Relaxed structures from a DFT study of B on Si's site at the extrinsic stacking fault on (111) in SiC (F-43m)

They can include metastable forms and reference structures, such as a clean host or a free molecule. Learned potentials proposed many of the starting structures, and made any amorphous part.

A guest at one site (BC120Si119, charge -1), relaxed in r2SCAN:
240
Lattice="9.2414 -5.3355 0 0 10.671 0 0 0 25.1666" pbc="T T T"
Si 4.619 -2.662 0.002
Si 7.707 -2.668 0.002
Si 0.003 0.002 0.001
Si 3.081 0.025 0.041
Si 6.158 0.002 0.001
Si 1.562 2.656 0.041
Si 4.6 2.656 0.041
Si 7.696 2.667 0.002
Si 0.004 5.331 0.002
Si 3.081 5.332 0.001
Si 6.157 5.331 0.002
Si 1.543 8.009 0.002
C 4.618 -2.653 1.883
C 7.716 -2.672 1.883
C 6.162 -0.001 1.882
C 3.081 0.11 1.92
C 1.636 2.613 1.92
C 4.525 2.613 1.92
C 7.687 2.663 1.883
C 0.011 5.326 1.883
C 3.081 5.337 1.882
C 6.15 5.325 1.883
C 9.24 5.335 1.882
C 1.544 8.018 1.883
Si 6.161 -3.557 2.504
Si 1.567 -0.85 2.502
Si 4.594 -0.85 2.502
Si 7.703 -0.89 2.503
Si 0.048 1.782 2.502
B 3.081 1.779 2.506
Si 6.114 1.782 2.502
Si 1.561 4.403 2.502
Si 4.6 4.403 2.502
Si 7.7 4.446 2.503
Si 0 7.114 2.504
Si 3.081 7.115 2.503
C 3.081 1.779 4.276
C 6.161 -3.557 4.393
C 1.541 -0.888 4.392
C 4.621 -0.888 4.392
C 7.702 -0.889 4.393
C 0.002 1.778 4.392
C 6.16 1.778 4.392
C 1.541 4.445 4.392
C 4.62 4.445 4.392
C 7.701 4.446 4.393
C 0 7.114 4.393
C 3.081 7.114 4.393
Si 7.706 -4.444 5.01
Si 3.081 -1.775 5.011
Si 6.157 -1.775 5.01
Si 1.569 0.906 4.977
Si 4.592 0.906 4.977
Si 7.696 0.891 5.01
Si 3.081 3.524 4.977
Si 0.004 3.555 5.011
Si 6.158 3.555 5.011
Si 1.541 6.22 5.01
Si 4.62 6.22 5.01
Si 0.004 8.896 5.01
C 7.702 -4.445 6.905
C 3.081 -1.779 6.906
C 6.16 -1.778 6.905
C 1.547 0.893 6.89
C 4.614 0.893 6.89
C 7.701 0.89 6.905
C 3.081 3.55 6.89
C 0 3.557 6.906
C 6.161 3.557 6.906
C 1.54 6.224 6.905
C 4.621 6.224 6.905
C 0.001 8.893 6.905
Si 4.62 -2.668 7.526
Si 7.701 -2.667 7.527
Si 0.007 0.004 7.518
Si 3.081 0.004 7.52
Si 6.154 0.004 7.518
Si 1.544 2.666 7.52
Si 4.617 2.666 7.52
Si 7.702 2.669 7.526
Si -0.001 5.335 7.526
Si 3.081 5.328 7.518
Si 6.162 5.335 7.526
Si 1.541 8.003 7.526
C 4.621 -2.668 9.421
C 7.701 -2.667 9.421
C 0.002 0.001 9.416
C 3.081 0.001 9.418
C 6.159 0.001 9.416
C 1.541 2.668 9.418
C 4.621 2.668 9.418
C 7.702 2.668 9.421
C 0 5.336 9.421
C 3.081 5.333 9.416
C 6.162 5.336 9.421
C 1.541 8.003 9.421
Si 6.161 -3.557 10.049
Si 1.541 -0.888 10.047
Si 4.62 -0.888 10.047
Si 7.7 -0.888 10.047
Si 0.001 1.779 10.047
Si 3.081 1.779 10.047
Si 6.16 1.779 10.047
Si 1.541 4.445 10.047
Si 4.621 4.445 10.047
Si 7.703 4.447 10.047
Si 0 7.114 10.049
Si 3.081 7.112 10.047
C 6.161 -3.557 11.947
C 1.541 -0.889 11.946
C 4.621 -0.889 11.946
C 7.701 -0.889 11.946
C 0 1.779 11.946
C 3.081 1.779 11.946
C 6.161 1.779 11.946
C 1.54 4.446 11.946
C 4.621 4.446 11.946
C 7.702 4.447 11.946
C 0 7.114 11.947
C 3.081 7.113 11.946
Si 4.621 -2.668 12.57
Si 7.701 -2.667 12.57
Si 0.001 0 12.571
Si 3.081 0 12.571
Si 6.161 0 12.571
Si 1.541 2.668 12.571
Si 4.621 2.668 12.571
Si 7.701 2.668 12.57
Si 0 5.336 12.57
Si 3.081 5.335 12.571
Si 6.161 5.336 12.57
Si 1.541 8.003 12.57
C 4.621 -2.668 14.46
C 7.702 -2.667 14.46
C 0 0 14.46
C 3.081 0 14.461
C 6.161 0 14.46
C 1.541 2.668 14.461
C 4.621 2.668 14.461
C 7.701 2.668 14.46
C 0 5.336 14.46
C 3.081 5.336 14.461
C 6.161 5.336 14.46
C 1.541 8.003 14.46
Si 7.702 -4.446 15.095
Si 3.081 -1.778 15.095
Si 6.161 -1.778 15.095
Si 1.541 0.889 15.095
Si 4.621 0.889 15.095
Si 7.701 0.889 15.095
Si 0 3.557 15.095
Si 3.081 3.557 15.095
Si 6.161 3.557 15.095
Si 1.541 6.225 15.095
Si 4.621 6.225 15.095
Si 0 8.893 15.095
C 7.701 -4.446 16.988
C 3.081 -1.778 16.988
C 6.161 -1.778 16.988
C 1.54 0.889 16.989
C 4.621 0.889 16.989
C 7.701 0.889 16.988
C 0 3.557 16.988
C 3.081 3.557 16.989
C 6.161 3.557 16.988
C 1.541 6.225 16.988
C 4.621 6.225 16.988
C 0 8.893 16.988
Si 4.621 -2.667 17.618
Si 7.702 -2.668 17.618
Si 0 0 17.619
Si 3.081 0 17.619
Si 6.161 0 17.619
Si 1.54 2.668 17.619
Si 4.621 2.668 17.619
Si 7.701 2.668 17.618
Si 0 5.336 17.618
Si 3.081 5.336 17.619
Si 6.161 5.336 17.618
Si 1.541 8.004 17.618
C 4.621 -2.667 19.503
C 7.702 -2.668 19.503
C -0.001 0 19.505
C 3.081 0 19.504
C 6.162 0 19.505
C 1.54 2.668 19.504
C 4.621 2.668 19.503
C 7.701 2.668 19.503
C 0.001 5.336 19.503
C 3.081 5.337 19.505
C 6.161 5.336 19.503
C 1.54 8.004 19.503
Si 6.161 -3.557 20.137
Si 1.541 -0.889 20.138
Si 4.621 -0.889 20.138
Si 7.703 -0.89 20.139
Si 0 1.779 20.138
Si 3.081 1.779 20.138
Si 6.161 1.779 20.138
Si 1.541 4.446 20.138
Si 4.621 4.446 20.138
Si 7.7 4.446 20.139
Si 0 7.114 20.137
Si 3.081 7.116 20.139
C 6.161 -3.557 22.019
C 1.54 -0.888 22.021
C 4.621 -0.888 22.021
C 7.705 -0.891 22.023
C 0.001 1.778 22.021
C 3.081 1.779 22.02
C 6.161 1.778 22.021
C 1.541 4.447 22.021
C 4.62 4.447 22.021
C 7.698 4.444 22.023
C 0 7.114 22.019
C 3.081 7.118 22.023
Si 7.701 -4.447 22.655
Si 3.081 -1.772 22.663
Si 6.162 -1.778 22.655
Si 1.542 0.89 22.66
Si 4.62 0.89 22.66
Si 7.702 0.889 22.655
Si 0.006 3.554 22.663
Si 3.081 3.556 22.66
Si 6.155 3.554 22.663
Si 1.541 6.226 22.655
Si 4.62 6.226 22.655
Si -0.001 8.893 22.655
C 3.081 -1.765 24.547
C 6.164 -1.779 24.536
C 1.541 0.89 24.536
C 4.62 0.89 24.536
C 7.703 0.887 24.536
C 0.012 3.551 24.547
C 3.081 3.556 24.536
C 6.15 3.551 24.547
C 9.239 3.557 24.536
C 1.541 6.227 24.536
C 4.62 6.227 24.536
C 7.7 6.223 24.536

A guest at one site (BC120Si119, charge -1), relaxed in r2SCAN:
240
Lattice="9.2414 -5.3355 0 0 10.671 0 0 0 25.1666" pbc="T T T"
C 0 0 1.761
C 4.621 -2.667 1.878
C 7.702 -2.669 1.877
C 3.079 0 1.877
C 6.161 0 1.878
C 1.539 2.667 1.877
C 4.621 2.668 1.878
C 7.701 2.669 1.877
C 0 5.336 1.878
C 3.08 5.336 1.878
C 6.162 5.335 1.877
C 1.54 8.005 1.877
Si 6.164 -3.559 2.496
Si 1.512 -0.872 2.462
Si 4.616 -0.887 2.495
Si 7.702 -0.894 2.495
Si 0 1.746 2.462
Si 3.077 1.777 2.496
Si 6.165 1.782 2.495
Si 1.539 4.441 2.495
Si 4.626 4.448 2.495
Si 7.73 4.463 2.462
Si 0 7.118 2.496
Si 3.076 7.118 2.495
C 6.161 -3.556 4.391
C 1.534 -0.885 4.375
C 4.62 -0.888 4.39
C 7.701 -0.89 4.39
C 0 1.771 4.375
C 3.081 1.779 4.391
C 6.162 1.779 4.39
C 1.541 4.446 4.39
C 4.622 4.447 4.39
C 7.708 4.45 4.375
C 0 7.114 4.391
C 3.079 7.115 4.39
Si 7.705 -4.448 5.005
Si 3.074 -1.774 5.004
Si 6.16 -1.779 5.012
Si 1.537 0.888 5.005
Si 4.621 0.891 5.012
Si 7.702 0.889 5.012
Si 0 3.55 5.004
Si 3.081 3.557 5.012
Si 6.168 3.561 5.004
Si 1.539 6.225 5.012
Si 4.621 6.226 5.012
Si 0 8.897 5.005
C 7.702 -4.446 6.904
C 3.078 -1.777 6.902
C 6.161 -1.778 6.907
C 1.54 0.889 6.904
C 4.621 0.89 6.906
C 7.701 0.889 6.906
C 0 3.555 6.902
C 3.081 3.558 6.906
C 6.163 3.559 6.902
C 1.54 6.225 6.906
C 4.62 6.226 6.907
C 0 8.893 6.904
Si 4.619 -2.666 7.528
Si 7.701 -2.668 7.528
Si 0 0 7.528
Si 3.08 0.001 7.528
Si 6.161 0 7.53
Si 1.54 2.667 7.528
Si 4.623 2.669 7.528
Si 7.702 2.669 7.528
Si 0 5.334 7.528
Si 3.081 5.336 7.53
Si 6.162 5.336 7.528
Si 1.539 8.004 7.528
C 4.62 -2.667 9.421
C 7.701 -2.668 9.421
C 0 0 9.421
C 3.08 0 9.421
C 6.161 0 9.422
C 1.54 2.668 9.421
C 4.622 2.669 9.421
C 7.701 2.668 9.421
C 0 5.335 9.421
C 3.081 5.336 9.422
C 6.161 5.336 9.421
C 1.54 8.004 9.421
Si 6.161 -3.557 10.052
Si 1.54 -0.889 10.052
Si 4.62 -0.889 10.053
Si 7.701 -0.889 10.053
Si 0 1.779 10.052
Si 3.081 1.779 10.052
Si 6.161 1.779 10.053
Si 1.54 4.446 10.053
Si 4.621 4.447 10.053
Si 7.701 4.447 10.052
Si 0 7.114 10.052
Si 3.08 7.115 10.053
C 6.161 -3.557 11.948
C 1.54 -0.889 11.948
C 4.621 -0.889 11.949
C 7.701 -0.889 11.949
C 0 1.779 11.948
C 3.081 1.779 11.948
C 6.161 1.779 11.949
C 1.54 4.446 11.949
C 4.621 4.447 11.949
C 7.701 4.447 11.948
C 0 7.114 11.948
C 3.081 7.114 11.949
Si 4.621 -2.668 12.575
Si 7.701 -2.668 12.575
Si 0 0 12.575
Si 3.081 0 12.575
Si 6.161 0 12.575
Si 1.54 2.668 12.575
Si 4.621 2.668 12.575
Si 7.701 2.668 12.575
Si 0 5.336 12.575
Si 3.081 5.336 12.575
Si 6.161 5.336 12.575
Si 1.54 8.004 12.575
C 4.621 -2.668 14.462
C 7.702 -2.668 14.463
C 0 0 14.462
C 3.081 0 14.462
C 6.161 0 14.462
C 1.54 2.668 14.462
C 4.621 2.668 14.462
C 7.701 2.668 14.462
C 0 5.336 14.462
C 3.081 5.336 14.462
C 6.161 5.336 14.462
C 1.541 8.004 14.462
Si 7.701 -4.446 15.099
Si 3.081 -1.779 15.1
Si 6.161 -1.779 15.099
Si 1.54 0.889 15.099
Si 4.621 0.889 15.099
Si 7.701 0.89 15.099
Si 0 3.557 15.1
Si 3.081 3.557 15.099
Si 6.161 3.557 15.1
Si 1.54 6.225 15.099
Si 4.621 6.225 15.099
Si 0 8.893 15.099
C 7.701 -4.446 16.99
C 3.081 -1.779 16.991
C 6.161 -1.779 16.99
C 1.54 0.889 16.99
C 4.621 0.889 16.99
C 7.701 0.89 16.99
C 0 3.558 16.991
C 3.08 3.557 16.99
C 6.16 3.557 16.991
C 1.54 6.225 16.99
C 4.621 6.225 16.99
C 0 8.893 16.99
Si 4.622 -2.668 17.624
Si 7.701 -2.668 17.623
Si 0 0 17.623
Si 3.08 0 17.623
Si 6.161 0 17.621
Si 1.54 2.668 17.623
Si 4.619 2.667 17.624
Si 7.701 2.668 17.623
Si 0 5.337 17.624
Si 3.081 5.336 17.621
Si 6.161 5.336 17.623
Si 1.54 8.004 17.623
C 4.624 -2.67 19.507
C 7.702 -2.668 19.505
C 0 0 19.505
C 3.08 -0.001 19.505
C 6.161 0 19.503
C 1.539 2.668 19.505
C 4.617 2.666 19.507
C 7.701 2.669 19.505
C 0 5.34 19.507
C 3.081 5.336 19.503
C 6.162 5.335 19.505
C 1.541 8.004 19.505
Si 6.167 -3.56 20.147
Si 1.539 -0.888 20.144
Si 4.621 -0.89 20.139
Si 7.702 -0.888 20.139
Si 0 1.777 20.144
Si 3.075 1.775 20.147
Si 6.16 1.779 20.139
Si 1.54 4.447 20.139
Si 4.62 4.445 20.139
Si 7.703 4.447 20.144
Si 0 7.121 20.147
Si 3.082 7.114 20.139
C 6.172 -3.563 22.032
C 1.54 -0.889 22.021
C 4.622 -0.891 22.02
C 7.702 -0.887 22.02
C 0 1.778 22.02
C 3.069 1.772 22.032
C 6.158 1.778 22.02
C 1.539 4.449 22.02
C 4.619 4.444 22.02
C 7.702 4.447 22.02
C 0 7.127 22.032
C 3.083 7.114 22.02
Si 7.722 -4.458 22.692
Si 3.077 -1.777 22.652
Si 6.165 -1.783 22.654
Si 1.519 0.877 22.692
Si 4.615 0.889 22.653
Si 7.703 0.895 22.654
Si 0 3.554 22.653
Si 3.077 3.553 22.653
Si 6.164 3.559 22.653
Si 1.538 6.23 22.653
Si 4.626 6.224 22.654
Si 0 8.917 22.692
C 3.082 -1.779 24.533
C 6.172 -1.788 24.535
C 4.606 0.885 24.535
C 7.704 0.904 24.535
C 3.069 3.547 24.535
C 0 3.559 24.533
C 6.16 3.557 24.533
C 1.537 6.24 24.535
C 4.635 6.22 24.535
C 7.797 -4.501 24.572
C 1.445 0.834 24.571
C 0 9.003 24.571
Si 4.622 -2.668 25.155
Si 7.722 -2.71 25.154
B 0 0 25.157
Si 3.033 0.004 25.154
Si 6.161 0 25.156
Si 1.52 2.625 25.154
Si 4.62 2.667 25.155
Si 7.728 2.707 25.154
Si 0 5.337 25.155
Si 3.081 5.336 25.156
Si 6.208 5.34 25.154
Si 1.513 8.043 25.154
